Relaxed structures from a DFT study of Al in place of Zn at the 180° domain wall on (11-20) in wurtzite ZnO

They can include metastable forms and reference structures, such as a clean host or a free molecule. Learned potentials proposed many of the starting structures, and made any amorphous part.

The defect with the wall at one place (AlO120Zn119, charge +1), relaxed in r2SCAN+rVV10:
240
Lattice="10.3901 0 0 0 11.1751 0 -0.0021 2.7935 24.3539" pbc="T T T"
O 2.781 3.075 0.856
Zn 4.81 3.088 0.862
O 7.977 3.075 0.857
Zn 10.006 3.086 0.865
O 0.183 4.933 0.857
Zn 2.212 4.922 0.863
O 5.379 4.933 0.855
Zn 7.408 4.921 0.863
O 2.78 8.663 0.855
Zn 4.809 8.675 0.861
O 7.977 8.663 0.854
Zn 10.006 8.674 0.861
O 0.183 10.521 0.861
Zn 2.212 10.509 0.865
O 5.379 10.521 0.856
Zn 7.409 10.509 0.864
Zn 4.773 0.281 2.451
O 0.204 2.139 2.468
Zn 2.176 2.141 2.452
O 5.399 2.14 2.462
Zn 7.372 2.14 2.454
O 2.801 5.87 2.463
Zn 4.773 5.869 2.451
O 7.997 5.869 2.463
Zn 9.969 5.868 2.455
O 0.203 7.729 2.466
Zn 2.175 7.729 2.453
O 5.399 7.728 2.462
Zn 7.371 7.728 2.451
O 2.8 11.456 2.467
O 7.997 11.456 2.465
Zn 9.97 11.454 2.461
O 2.799 3.073 4.076
Zn 4.772 3.076 4.069
O 7.995 3.071 4.078
Zn 9.966 3.073 4.076
O 0.201 4.937 4.081
Zn 2.173 4.935 4.071
O 5.397 4.937 4.074
Zn 7.369 4.934 4.07
O 2.797 8.662 4.077
Zn 4.77 8.664 4.067
O 7.994 8.66 4.075
Zn 9.965 8.663 4.073
O 0.2 10.527 4.093
Zn 2.172 10.523 4.074
O 5.396 10.526 4.076
Zn 7.369 10.523 4.072
O 0.199 2.143 5.702
Zn 2.172 2.146 5.679
O 5.397 2.142 5.689
Zn 7.37 2.142 5.684
O 2.797 5.87 5.691
Zn 4.771 5.868 5.679
O 7.995 5.867 5.69
Zn 9.967 5.868 5.686
O 0.2 7.734 5.698
Zn 2.173 7.732 5.683
O 5.393 7.732 5.689
Zn 7.366 7.728 5.678
O 2.793 11.456 5.699
Zn 4.768 11.457 5.677
O 7.996 11.453 5.695
Zn 9.968 11.453 5.702
O 2.799 3.078 7.303
Zn 4.772 3.081 7.287
O 7.992 3.072 7.311
Zn 9.962 3.085 7.298
O 0.199 4.947 7.319
Zn 2.171 4.941 7.293
O 5.395 4.941 7.303
Zn 7.367 4.936 7.292
O 2.792 8.662 7.312
Zn 4.765 8.662 7.289
O 7.984 8.658 7.305
Zn 9.953 8.66 7.295
O 0.194 10.525 7.348
Zn 2.167 10.52 7.293
O 5.384 10.527 7.305
Zn 7.356 10.518 7.287
O 0.2 2.134 8.923
O 5.394 2.142 8.915
Zn 7.364 2.142 8.915
Zn 2.17 2.154 8.901
O 2.793 5.872 8.922
Zn 4.768 5.867 8.912
O 7.997 5.866 8.917
Zn 9.968 5.882 8.928
Zn 2.171 7.728 8.918
O 5.386 7.73 8.916
Zn 7.358 7.719 8.908
O 0.197 7.756 8.94
O 2.776 11.459 8.934
Zn 4.76 11.464 8.902
O 7.985 11.454 8.916
Zn 9.945 11.468 8.929
O 2.765 3.064 10.524
Zn 4.796 3.091 10.499
O 8 3.066 10.531
Zn 10.006 3.086 10.506
O 0.177 4.923 10.533
Zn 2.21 4.919 10.509
O 5.378 4.928 10.517
Zn 7.405 4.915 10.503
O 2.748 8.677 10.54
Zn 4.795 8.669 10.504
O 7.972 8.664 10.511
Zn 9.987 8.7 10.514
Zn 2.227 10.51 10.504
O 5.339 10.525 10.519
Zn 7.364 10.49 10.479
O 0.114 10.612 10.672
O 10.095 1.978 12.211
Zn 2.829 2.149 12.248
O 4.831 2.129 12.227
Zn 7.988 2.114 12.223
Zn 0.22 5.9 12.235
O 2.246 5.866 12.231
Zn 5.412 5.882 12.233
O 7.441 5.866 12.223
Zn 2.823 7.703 12.25
O 4.845 7.731 12.226
Zn 8.004 7.707 12.227
O 10.039 7.746 12.226
O 7.455 11.443 12.203
Al 0.282 11.479 12.223
Zn 5.434 11.472 12.231
O 2.085 11.485 12.268
O 10.085 10.612 13.664
Zn 0.252 3.071 13.82
O 2.217 3.07 13.833
Zn 5.46 3.077 13.825
O 7.439 3.062 13.813
Zn 2.856 4.932 13.833
O 4.827 4.929 13.827
Zn 8.044 4.934 13.823
O 10.019 4.915 13.809
Zn 0.263 8.671 13.817
O 2.226 8.68 13.828
Zn 5.465 8.666 13.823
O 7.444 8.675 13.823
O 4.822 10.53 13.815
Zn 8.058 10.523 13.806
Zn 2.873 10.52 13.851
O 4.838 2.14 15.432
O 10.018 2.14 15.42
Zn 0.252 5.875 15.431
O 2.223 5.872 15.433
Zn 5.454 5.871 15.446
O 7.427 5.865 15.432
Zn 2.862 7.728 15.447
O 4.833 7.736 15.428
Zn 8.048 7.725 15.449
O 10.024 7.752 15.414
O 7.449 11.443 15.414
Zn 0.265 11.469 15.439
O 2.227 11.459 15.433
Zn 5.471 11.457 15.444
Zn 2.868 2.146 15.457
Zn 8.045 2.141 15.452
Zn 0.254 3.08 17.05
O 2.226 3.076 17.048
O 7.422 3.073 17.046
O 4.822 4.939 17.046
O 10.02 4.943 17.035
O 2.232 8.663 17.046
O 7.424 8.657 17.048
O 4.832 10.526 17.039
O 10.022 10.521 17.01
Zn 5.448 3.078 17.061
Zn 2.849 4.941 17.057
Zn 8.046 4.937 17.059
Zn 0.263 8.655 17.057
Zn 5.45 8.659 17.059
Zn 2.861 10.523 17.059
Zn 8.046 10.516 17.056
O 10.019 2.141 18.65
Zn 2.848 2.143 18.673
O 4.821 2.142 18.661
Zn 8.046 2.142 18.672
Zn 0.251 5.865 18.668
O 2.223 5.868 18.663
Zn 5.446 5.867 18.673
O 7.42 5.865 18.663
Zn 2.851 7.729 18.674
O 4.823 7.731 18.662
Zn 8.044 7.727 18.674
O 10.018 7.731 18.656
Zn 0.25 11.451 18.654
O 2.223 11.454 18.656
Zn 5.449 11.456 18.67
O 7.423 11.453 18.654
Zn 0.251 3.071 20.277
O 2.222 3.071 20.277
Zn 5.446 3.074 20.282
O 7.419 3.07 20.276
Zn 2.849 4.934 20.282
O 4.821 4.936 20.277
Zn 8.044 4.932 20.283
O 10.016 4.934 20.273
Zn 0.252 8.661 20.28
O 2.224 8.661 20.277
Zn 5.447 8.663 20.282
O 7.42 8.66 20.277
Zn 2.849 10.523 20.279
O 4.821 10.525 20.273
Zn 8.045 10.521 20.279
O 10.017 10.525 20.262
Zn 0.249 5.866 21.898
O 2.221 5.868 21.889
Zn 5.444 5.868 21.9
O 7.417 5.867 21.89
Zn 2.847 7.728 21.9
O 4.819 7.727 21.889
Zn 8.042 7.727 21.901
O 10.014 7.727 21.887
Zn 0.248 11.454 21.892
O 2.22 11.455 21.886
Zn 5.444 11.455 21.898
O 7.417 11.455 21.886
Zn 2.846 13.315 21.901
O 4.818 13.314 21.889
Zn 8.042 13.314 21.901
O 10.014 13.314 21.887
Zn 0.211 3.085 23.491
O 2.24 3.074 23.498
Zn 5.408 3.087 23.489
O 7.437 3.074 23.497
Zn 2.809 4.92 23.489
O 4.838 4.932 23.497
Zn 8.006 4.92 23.491
O 10.035 4.932 23.497
Zn 0.212 8.674 23.489
O 2.241 8.663 23.497
Zn 5.408 8.675 23.489
O 7.437 8.663 23.497
Zn 2.808 10.509 23.488
O 4.838 10.521 23.494
Zn 8.005 10.509 23.488
O 10.035 10.521 23.492

The defect with the wall at one place (AlO120Zn119, charge +1), relaxed in r2SCAN+rVV10:
240
Lattice="10.3901 0 0 0 11.1751 0 -0.0021 2.7935 24.3539" pbc="T T T"
O 2.786 3.075 0.861
Zn 4.815 3.088 0.868
O 7.982 3.076 0.861
Zn 10.011 3.086 0.869
O 0.188 4.933 0.86
Zn 2.217 4.921 0.867
O 5.385 4.933 0.86
Zn 7.413 4.922 0.867
O 2.785 8.663 0.859
Zn 4.814 8.676 0.867
O 7.982 8.663 0.859
Zn 10.011 8.674 0.865
O 0.188 10.522 0.864
Zn 2.217 10.509 0.868
O 5.385 10.521 0.862
Zn 7.414 10.509 0.869
O 0.208 2.139 2.472
Zn 2.18 2.14 2.456
O 5.404 2.14 2.468
Zn 7.376 2.14 2.457
O 2.805 5.869 2.467
Zn 4.778 5.869 2.456
O 8.002 5.869 2.467
Zn 9.973 5.867 2.459
O 0.207 7.728 2.468
Zn 2.18 7.728 2.455
O 5.403 7.728 2.467
Zn 7.375 7.728 2.455
O 2.805 11.455 2.47
Zn 4.778 11.456 2.458
O 8.002 11.456 2.471
Zn 9.974 11.454 2.464
O 2.803 3.071 4.08
Zn 4.775 3.075 4.074
O 7.999 3.072 4.08
Zn 9.97 3.072 4.08
O 0.205 4.935 4.084
Zn 2.177 4.933 4.073
O 5.401 4.936 4.079
Zn 7.372 4.934 4.074
O 2.802 8.66 4.079
Zn 4.774 8.663 4.073
O 7.998 8.661 4.079
Zn 9.969 8.662 4.075
O 0.204 10.525 4.094
Zn 2.177 10.521 4.077
O 5.4 10.525 4.083
Zn 7.372 10.523 4.077
O 0.202 2.141 5.707
Zn 2.175 2.142 5.684
O 5.4 2.142 5.695
Zn 7.373 2.143 5.683
O 2.801 5.865 5.693
Zn 4.775 5.867 5.684
O 7.998 5.868 5.694
Zn 9.97 5.866 5.688
O 0.203 7.731 5.699
Zn 2.177 7.727 5.681
O 5.398 7.731 5.694
Zn 7.37 7.729 5.682
O 2.797 11.453 5.701
Zn 4.772 11.456 5.686
O 7.998 11.454 5.7
Zn 9.971 11.451 5.702
O 2.799 3.072 7.31
Zn 4.773 3.078 7.295
O 7.995 3.076 7.308
Zn 9.967 3.08 7.307
O 0.201 4.943 7.321
Zn 2.175 4.936 7.297
O 5.399 4.939 7.31
Zn 7.372 4.941 7.299
O 2.797 8.657 7.308
Zn 4.77 8.659 7.298
O 7.989 8.663 7.31
Zn 9.959 8.655 7.299
O 0.199 10.521 7.346
Zn 2.175 10.516 7.299
O 5.389 10.526 7.317
Zn 7.361 10.523 7.296
O 0.203 2.14 8.936
Zn 2.176 2.141 8.905
O 5.383 2.14 8.924
Zn 7.353 2.146 8.9
O 2.794 5.864 8.924
Zn 4.768 5.87 8.911
O 7.998 5.871 8.924
Zn 9.969 5.874 8.926
Zn 2.173 7.724 8.908
O 5.389 7.736 8.928
Zn 7.359 7.727 8.909
O 0.197 7.752 8.942
O 2.772 11.442 8.942
Zn 4.751 11.456 8.913
O 7.994 11.459 8.924
Zn 9.956 11.469 8.917
O 2.783 3.062 10.544
Zn 4.762 3.077 10.532
O 8.005 3.069 10.524
Zn 9.97 3.07 10.537
O 0.203 4.914 10.547
Zn 2.178 4.933 10.534
O 5.395 4.929 10.529
Zn 7.366 4.932 10.524
O 2.778 8.674 10.533
Zn 4.757 8.666 10.534
O 7.995 8.679 10.529
Zn 9.959 8.67 10.54
O 5.4 10.53 10.541
Zn 7.35 10.519 10.506
Zn 2.164 10.522 10.551
O 0.136 10.612 10.692
O 0.127 1.977 12.146
Zn 2.234 2.114 12.134
O 5.391 2.13 12.131
Zn 7.393 2.148 12.11
O 2.782 5.865 12.134
Zn 4.811 5.881 12.125
O 7.976 5.865 12.127
Zn 10.002 5.899 12.123
O 0.184 7.745 12.131
Zn 2.219 7.706 12.13
O 5.377 7.731 12.131
Zn 7.4 7.702 12.107
Zn 4.788 11.472 12.126
O 8.137 11.484 12.089
Al 9.94 11.479 12.134
O 2.767 11.442 12.154
O 10.109 10.612 13.686
O 2.224 3.066 13.826
O 7.458 3.063 13.834
O 4.846 4.928 13.841
Zn 8.013 4.918 13.849
O 10.046 4.922 13.825
Zn 0.236 8.7 13.843
O 2.251 8.663 13.846
O 7.476 8.676 13.818
O 4.884 10.525 13.839
Zn 0.217 3.085 13.852
Zn 5.427 3.091 13.858
Zn 2.818 4.915 13.854
Zn 5.429 8.669 13.853
Zn 2.859 10.49 13.877
Zn 7.997 10.509 13.853
Zn 2.86 2.142 15.443
O 4.83 2.142 15.443
O 10.024 2.135 15.436
Zn 0.256 5.881 15.429
O 2.227 5.865 15.441
Zn 5.456 5.866 15.445
O 7.43 5.871 15.436
Zn 2.865 7.719 15.449
O 4.838 7.73 15.442
Zn 8.052 7.727 15.44
O 10.027 7.756 15.418
Zn 0.279 11.468 15.429
O 2.239 11.453 15.442
O 7.447 11.459 15.424
Zn 8.053 2.153 15.457
Zn 5.464 11.464 15.455
O 2.232 3.072 17.047
O 10.026 4.947 17.039
O 7.433 8.661 17.046
O 10.031 10.525 17.01
Zn 0.262 3.085 17.061
Zn 5.452 3.081 17.071
O 7.425 3.078 17.056
Zn 2.857 4.936 17.066
O 4.829 4.941 17.055
Zn 8.054 4.941 17.065
Zn 0.271 8.66 17.062
O 2.24 8.658 17.052
Zn 5.46 8.662 17.068
Zn 2.868 10.518 17.07
O 4.84 10.527 17.053
Zn 8.057 10.519 17.065
Zn 2.854 2.142 18.674
O 4.827 2.143 18.669
Zn 8.053 2.146 18.679
O 10.025 2.143 18.657
Zn 0.258 5.868 18.672
O 2.23 5.867 18.668
Zn 5.454 5.868 18.679
O 7.427 5.87 18.668
Zn 2.859 7.728 18.679
O 4.831 7.732 18.669
Zn 8.051 7.731 18.675
O 10.024 7.734 18.659
Zn 0.257 11.453 18.655
O 2.229 11.454 18.663
Zn 5.457 11.457 18.68
O 7.431 11.456 18.659
Zn 0.258 3.074 20.283
O 2.229 3.071 20.28
Zn 5.452 3.076 20.289
O 7.425 3.073 20.283
Zn 2.855 4.934 20.288
O 4.827 4.937 20.284
Zn 8.051 4.936 20.288
O 10.023 4.937 20.277
Zn 0.26 8.663 20.284
O 2.231 8.661 20.282
Zn 5.454 8.664 20.289
O 7.427 8.662 20.28
Zn 2.855 10.523 20.285
O 4.828 10.526 20.282
Zn 8.053 10.523 20.284
O 10.025 10.527 20.265
Zn 0.255 5.868 21.903
O 2.227 5.869 21.894
Zn 5.451 5.869 21.907
O 7.423 5.87 21.894
Zn 2.853 7.728 21.905
O 4.825 7.728 21.895
Zn 8.048 7.729 21.904
O 10.02 7.729 21.89
Zn 0.254 11.455 21.896
O 2.226 11.457 21.892
Zn 5.451 11.457 21.906
O 7.423 11.457 21.89
Zn 2.852 13.316 21.905
O 4.824 13.316 21.896
Zn 8.048 13.316 21.907
O 10.02 13.315 21.891
Zn 0.217 3.086 23.495
O 2.246 3.075 23.502
Zn 5.414 3.088 23.496
O 7.443 3.076 23.503
Zn 2.815 4.921 23.494
O 4.844 4.933 23.502
Zn 8.012 4.922 23.494
O 10.041 4.933 23.501
Zn 0.217 8.675 23.493
O 2.246 8.663 23.501
Zn 5.413 8.676 23.495
O 7.443 8.664 23.501
Zn 2.815 10.509 23.492
O 4.844 10.521 23.501
Zn 8.011 10.509 23.492
O 10.04 10.522 23.496

The defect with the wall at one place (AlO120Zn119, charge +1), relaxed in r2SCAN+rVV10:
240
Lattice="10.3901 0 0 0 11.1751 0 -0.0021 2.7935 24.3539" pbc="T T T"
O 2.788 3.074 0.86
Zn 4.817 3.087 0.868
O 7.983 3.074 0.862
Zn 10.012 3.085 0.869
O 0.189 4.933 0.862
Zn 2.219 4.919 0.867
O 5.386 4.933 0.861
Zn 7.415 4.92 0.869
O 2.788 8.661 0.859
Zn 4.817 8.674 0.865
O 7.984 8.661 0.861
Zn 10.012 8.674 0.866
O 0.19 10.521 0.866
Zn 2.219 10.507 0.868
O 5.386 10.52 0.863
Zn 7.415 10.508 0.871
O 0.21 2.139 2.473
Zn 2.182 2.139 2.457
O 5.405 2.139 2.469
Zn 7.378 2.139 2.46
O 2.807 5.868 2.467
Zn 4.78 5.868 2.458
O 8.003 5.868 2.47
Zn 9.975 5.867 2.46
O 0.209 7.728 2.47
Zn 2.182 7.727 2.456
O 5.405 7.728 2.467
Zn 7.377 7.727 2.458
O 2.807 11.455 2.47
Zn 4.78 11.455 2.459
O 8.003 11.455 2.474
Zn 9.975 11.453 2.466
O 2.805 3.071 4.081
Zn 4.778 3.074 4.076
O 8.001 3.071 4.084
Zn 9.973 3.072 4.081
O 0.207 4.935 4.086
Zn 2.179 4.933 4.075
O 5.403 4.937 4.081
Zn 7.375 4.934 4.078
O 2.805 8.66 4.079
Zn 4.778 8.663 4.074
O 8 8.66 4.083
Zn 9.971 8.662 4.077
O 0.206 10.525 4.096
Zn 2.179 10.521 4.077
O 5.403 10.526 4.085
Zn 7.375 10.523 4.083
O 0.204 2.141 5.708
Zn 2.177 2.143 5.684
O 5.401 2.143 5.698
Zn 7.374 2.144 5.689
O 2.804 5.867 5.694
Zn 4.777 5.868 5.686
O 7.999 5.868 5.698
Zn 9.971 5.867 5.69
O 0.205 7.732 5.702
Zn 2.179 7.728 5.682
O 5.401 7.731 5.696
Zn 7.373 7.73 5.688
O 2.801 11.455 5.7
Zn 4.775 11.457 5.689
O 8 11.454 5.707
Zn 9.972 11.452 5.703
O 2.799 3.076 7.309
Zn 4.773 3.08 7.298
O 7.995 3.075 7.316
Zn 9.967 3.082 7.305
O 0.202 4.945 7.324
Zn 2.175 4.94 7.298
O 5.399 4.941 7.313
Zn 7.372 4.942 7.304
O 2.799 8.66 7.308
Zn 4.773 8.66 7.298
O 7.99 8.663 7.317
Zn 9.96 8.657 7.3
O 0.2 10.523 7.348
Zn 2.176 10.519 7.296
O 5.391 10.527 7.319
Zn 7.362 10.524 7.305
O 0.202 2.142 8.935
Zn 2.177 2.147 8.906
O 5.379 2.143 8.927
Zn 7.349 2.148 8.909
O 2.794 5.869 8.925
Zn 4.769 5.87 8.916
O 7.998 5.871 8.93
Zn 9.97 5.877 8.928
Zn 2.175 7.729 8.909
O 5.39 7.736 8.929
Zn 7.361 7.729 8.919
O 0.198 7.753 8.944
O 2.775 11.449 8.934
Zn 4.756 11.457 8.917
O 7.99 11.459 8.937
Zn 9.952 11.472 8.916
O 2.776 3.065 10.545
Zn 4.755 3.078 10.531
O 7.99 3.062 10.538
Zn 9.95 3.08 10.518
Zn 2.172 4.938 10.527
O 5.39 4.932 10.534
Zn 7.36 4.932 10.525
O 2.778 8.676 10.532
Zn 4.758 8.672 10.526
O 7.991 8.674 10.541
Zn 9.952 8.668 10.536
Zn 2.163 10.523 10.528
O 5.402 10.537 10.545
Zn 7.355 10.521 10.522
O 0.197 4.92 10.55
O 0.134 10.615 10.682
O 0.138 1.978 12.142
Zn 2.164 2.138 12.146
O 5.406 2.131 12.143
Zn 7.36 2.147 12.147
O 2.805 5.868 12.139
Zn 4.777 5.873 12.147
O 7.992 5.87 12.138
Zn 9.962 5.886 12.148
O 0.211 7.745 12.137
Zn 2.186 7.72 12.147
O 5.388 7.738 12.14
Zn 7.358 7.723 12.148
O 2.781 11.457 12.139
Zn 4.751 11.462 12.148
O 8.164 11.462 12.142
Al 9.954 11.462 12.151
O 0.13 10.614 13.605
O 2.757 3.058 13.738
Zn 4.798 3.089 13.739
O 7.989 3.068 13.733
Zn 10.005 3.097 13.737
O 0.196 4.921 13.722
Zn 2.229 4.92 13.738
O 5.377 4.928 13.743
Zn 7.405 4.915 13.734
O 2.766 8.67 13.748
Zn 4.809 8.684 13.74
O 7.997 8.675 13.729
Zn 10.015 8.693 13.726
Zn 2.239 10.509 13.742
O 5.402 10.531 13.727
Zn 7.411 10.504 13.741
O 4.835 2.136 15.449
O 10.051 2.146 15.439
O 2.252 5.865 15.447
O 7.455 5.873 15.441
O 4.851 7.733 15.445
O 10.066 7.749 15.426
O 2.221 11.442 15.438
O 7.462 11.464 15.437
Zn 2.812 2.118 15.473
Zn 8.018 2.139 15.474
Zn 0.228 5.889 15.453
Zn 5.425 5.886 15.466
Zn 2.827 7.707 15.474
Zn 8.029 7.716 15.459
Zn 0.216 11.481 15.457
Zn 5.433 11.477 15.466
O 10.023 4.944 17.041
O 7.431 8.662 17.045
O 4.829 10.524 17.044
O 10.024 10.519 17.025
Zn 0.259 3.086 17.057
O 2.229 3.071 17.055
Zn 5.448 3.077 17.056
O 7.422 3.081 17.055
Zn 2.858 4.931 17.058
O 4.83 4.937 17.052
Zn 8.05 4.941 17.056
Zn 0.266 8.659 17.061
O 2.235 8.66 17.057
Zn 5.458 8.663 17.056
Zn 2.859 10.517 17.056
Zn 8.05 10.521 17.054
O 4.828 2.143 18.664
Zn 8.049 2.142 18.678
O 10.022 2.142 18.657
Zn 0.26 5.868 18.674
O 2.231 5.863 18.664
Zn 5.455 5.869 18.678
O 7.427 5.867 18.665
Zn 2.861 7.724 18.68
O 4.832 7.732 18.663
Zn 8.05 7.729 18.675
O 10.023 7.731 18.661
Zn 0.257 11.455 18.663
O 2.228 11.451 18.656
Zn 5.454 11.456 18.674
O 7.427 11.453 18.658
Zn 2.857 13.313 18.68
Zn 0.256 3.071 20.282
O 2.228 3.07 20.281
Zn 5.453 3.074 20.286
O 7.425 3.072 20.282
Zn 2.855 4.932 20.285
O 4.827 4.936 20.28
Zn 8.051 4.934 20.285
O 10.023 4.935 20.277
Zn 0.259 8.661 20.284
O 2.23 8.659 20.28
Zn 5.453 8.663 20.286
O 7.426 8.661 20.279
Zn 2.854 10.521 20.28
O 4.826 10.525 20.276
Zn 8.051 10.522 20.282
O 10.023 10.525 20.268
Zn 0.255 5.866 21.903
O 2.227 5.867 21.893
Zn 5.451 5.867 21.904
O 7.424 5.868 21.894
Zn 2.853 7.726 21.904
O 4.826 7.727 21.893
Zn 8.048 7.728 21.903
O 10.021 7.727 21.891
Zn 0.255 11.453 21.898
O 2.227 11.454 21.889
Zn 5.45 11.455 21.902
O 7.423 11.455 21.89
Zn 2.853 13.314 21.905
O 4.825 13.314 21.894
Zn 8.048 13.314 21.906
O 10.021 13.314 21.892
Zn 0.218 3.085 23.496
O 2.247 3.073 23.502
Zn 5.415 3.086 23.495
O 7.444 3.074 23.503
Zn 2.817 4.919 23.493
O 4.846 4.932 23.501
Zn 8.012 4.92 23.494
O 10.041 4.932 23.502
Zn 0.218 8.674 23.494
O 2.247 8.661 23.501
Zn 5.415 8.674 23.494
O 7.444 8.661 23.501
Zn 2.816 10.507 23.491
O 4.845 10.52 23.499
Zn 8.011 10.508 23.493
O 10.041 10.521 23.498

The defect with the wall at one place (AlO120Zn119, charge +1), relaxed in r2SCAN+rVV10:
240
Lattice="10.3901 0 0 0 11.1751 0 -0.0021 2.7935 24.3539" pbc="T T T"
O 2.789 3.074 0.861
Zn 4.818 3.088 0.868
O 7.984 3.073 0.862
Zn 10.013 3.087 0.869
O 0.191 4.934 0.862
Zn 2.22 4.919 0.867
O 5.387 4.934 0.861
Zn 7.416 4.92 0.868
O 2.789 8.662 0.86
Zn 4.819 8.676 0.866
O 7.985 8.661 0.86
Zn 10.013 8.675 0.866
O 0.191 10.522 0.865
Zn 2.22 10.507 0.868
O 5.388 10.522 0.863
Zn 7.417 10.508 0.87
Zn 4.779 0.281 2.458
O 0.209 2.139 2.472
Zn 2.181 2.14 2.456
O 5.405 2.14 2.469
Zn 7.377 2.14 2.458
O 2.807 5.868 2.467
Zn 4.779 5.869 2.457
O 8.002 5.868 2.47
Zn 9.974 5.867 2.459
O 0.209 7.728 2.47
Zn 2.181 7.727 2.455
O 5.405 7.728 2.467
Zn 7.376 7.728 2.458
O 2.807 11.455 2.47
O 8.003 11.455 2.473
Zn 9.975 11.454 2.464
O 2.803 3.072 4.08
Zn 4.775 3.075 4.075
O 7.999 3.071 4.083
Zn 9.97 3.072 4.079
O 0.205 4.936 4.085
Zn 2.177 4.934 4.073
O 5.401 4.937 4.08
Zn 7.372 4.934 4.076
O 2.803 8.661 4.079
Zn 4.775 8.664 4.073
O 7.997 8.66 4.082
Zn 9.968 8.662 4.075
O 0.204 10.525 4.094
Zn 2.177 10.522 4.075
O 5.401 10.526 4.084
Zn 7.373 10.523 4.081
O 0.2 2.141 5.706
Zn 2.174 2.144 5.683
O 5.398 2.143 5.697
Zn 7.371 2.144 5.687
O 2.8 5.867 5.693
Zn 4.774 5.868 5.684
O 7.996 5.868 5.697
Zn 9.968 5.867 5.688
O 0.202 7.732 5.7
Zn 2.175 7.729 5.68
O 5.397 7.731 5.695
Zn 7.369 7.73 5.686
O 2.797 11.455 5.698
Zn 4.772 11.456 5.687
O 7.996 11.454 5.706
Zn 9.968 11.452 5.7
O 2.795 3.076 7.307
Zn 4.769 3.079 7.296
O 7.991 3.075 7.314
Zn 9.963 3.081 7.303
O 0.197 4.944 7.321
Zn 2.17 4.94 7.296
O 5.395 4.94 7.311
Zn 7.367 4.942 7.302
O 2.794 8.66 7.306
Zn 4.768 8.66 7.296
O 7.986 8.663 7.316
Zn 9.956 8.656 7.298
O 0.195 10.522 7.344
Zn 2.172 10.519 7.294
O 5.386 10.526 7.317
Zn 7.358 10.523 7.303
O 0.196 2.14 8.933
Zn 2.171 2.148 8.904
O 5.375 2.142 8.926
Zn 7.344 2.147 8.907
O 2.789 5.868 8.923
Zn 4.764 5.869 8.913
O 7.991 5.87 8.929
Zn 9.963 5.874 8.926
Zn 2.169 7.728 8.906
O 5.384 7.736 8.928
Zn 7.355 7.728 8.917
O 0.192 7.751 8.942
O 2.771 11.45 8.931
Zn 4.752 11.456 8.915
O 7.984 11.458 8.935
Zn 9.945 11.471 8.911
O 2.77 3.066 10.544
Zn 4.75 3.074 10.532
O 7.984 3.063 10.537
Zn 9.946 3.076 10.519
O 0.191 4.918 10.548
Zn 2.168 4.94 10.527
O 5.382 4.931 10.533
Zn 7.353 4.933 10.527
O 2.769 8.677 10.53
Zn 4.75 8.669 10.526
O 7.983 8.674 10.54
Zn 9.946 8.664 10.536
Zn 2.158 10.526 10.527
O 5.393 10.535 10.546
Zn 7.348 10.521 10.524
O 0.127 10.611 10.676
O 0.127 1.978 12.141
Zn 2.154 2.139 12.141
O 5.399 2.13 12.142
Zn 7.353 2.145 12.14
O 2.791 5.868 12.142
Zn 4.764 5.872 12.14
O 7.982 5.867 12.141
Zn 9.951 5.882 12.139
O 0.197 7.745 12.141
Zn 2.172 7.722 12.139
O 5.376 7.74 12.141
Zn 7.344 7.721 12.139
O 2.765 11.454 12.143
Zn 4.734 11.462 12.141
O 8.155 11.456 12.141
Al 9.945 11.46 12.139
O 0.135 10.61 13.601
O 2.784 3.066 13.736
O 7.995 3.064 13.743
O 0.201 4.918 13.731
O 5.394 4.931 13.748
O 2.782 8.677 13.748
O 7.993 8.674 13.739
O 5.406 10.535 13.737
Zn 4.764 3.078 13.758
Zn 9.956 3.08 13.772
Zn 2.177 4.935 13.761
Zn 7.364 4.931 13.76
Zn 4.762 8.672 13.761
Zn 9.955 8.666 13.751
Zn 2.165 10.521 13.761
Zn 7.361 10.519 13.768
O 0.205 2.142 15.338
O 7.992 5.871 15.342
Zn 10.019 5.895 15.338
O 5.38 7.736 15.347
Zn 7.409 7.711 15.347
O 0.193 7.753 15.331
O 2.76 11.441 15.349
O 7.991 11.461 15.338
Zn 10.008 11.489 15.348
Zn 2.237 2.129 15.361
O 5.369 2.141 15.353
Zn 7.397 2.128 15.356
O 2.783 5.865 15.352
Zn 4.817 5.887 15.351
Zn 2.229 7.711 15.357
Zn 4.803 11.471 15.351
O 10.059 4.942 17.048
O 10.064 10.521 17.031
Zn 0.236 3.096 17.078
O 2.262 3.074 17.065
Zn 5.42 3.095 17.085
O 7.45 3.08 17.059
Zn 2.829 4.923 17.086
O 4.855 4.94 17.062
Zn 8.028 4.925 17.075
Zn 0.233 8.669 17.084
O 2.258 8.655 17.066
Zn 5.426 8.677 17.082
O 7.455 8.664 17.056
Zn 2.827 10.5 17.09
O 4.852 10.524 17.057
Zn 8.028 10.506 17.075
Zn 8.056 2.143 18.669
O 10.03 2.141 18.658
Zn 0.264 5.868 18.67
O 2.236 5.867 18.673
Zn 5.463 5.87 18.673
O 7.435 5.868 18.666
Zn 2.866 7.723 18.677
O 4.837 7.73 18.67
Zn 8.054 7.728 18.67
O 10.027 7.728 18.668
Zn 0.263 11.456 18.66
O 2.234 11.455 18.669
Zn 5.463 11.457 18.668
O 7.437 11.455 18.66
Zn 2.865 13.313 18.677
O 4.836 13.315 18.671
Zn 0.266 3.074 20.285
O 2.237 3.069 20.282
Zn 5.463 3.077 20.291
O 7.434 3.07 20.28
Zn 2.865 4.93 20.291
O 4.837 4.938 20.281
Zn 8.06 4.932 20.287
O 10.031 4.936 20.278
Zn 0.268 8.664 20.288
O 2.238 8.658 20.282
Zn 5.463 8.666 20.291
O 7.434 8.659 20.28
Zn 2.866 10.519 20.289
O 4.837 10.527 20.277
Zn 8.059 10.52 20.285
O 10.031 10.526 20.269
Zn 0.261 5.867 21.903
O 2.234 5.867 21.895
Zn 5.458 5.869 21.905
O 7.43 5.867 21.893
Zn 2.859 7.726 21.906
O 4.832 7.728 21.894
Zn 8.055 7.727 21.904
O 10.027 7.727 21.892
Zn 0.262 11.454 21.899
O 2.233 11.454 21.893
Zn 5.457 11.456 21.904
O 7.43 11.455 21.891
Zn 2.859 13.314 21.906
O 4.832 13.316 21.895
Zn 8.055 13.314 21.905
O 10.027 13.314 21.892
Zn 0.222 3.086 23.495
O 2.251 3.073 23.502
Zn 5.42 3.088 23.496
O 7.449 3.073 23.503
Zn 2.821 4.919 23.495
O 4.85 4.934 23.502
Zn 8.016 4.92 23.494
O 10.045 4.933 23.502
Zn 0.222 8.675 23.495
O 2.251 8.661 23.502
Zn 5.42 8.676 23.495
O 7.449 8.661 23.502
Zn 2.82 10.507 23.494
O 4.85 10.521 23.5
Zn 8.015 10.508 23.493
O 10.045 10.522 23.498
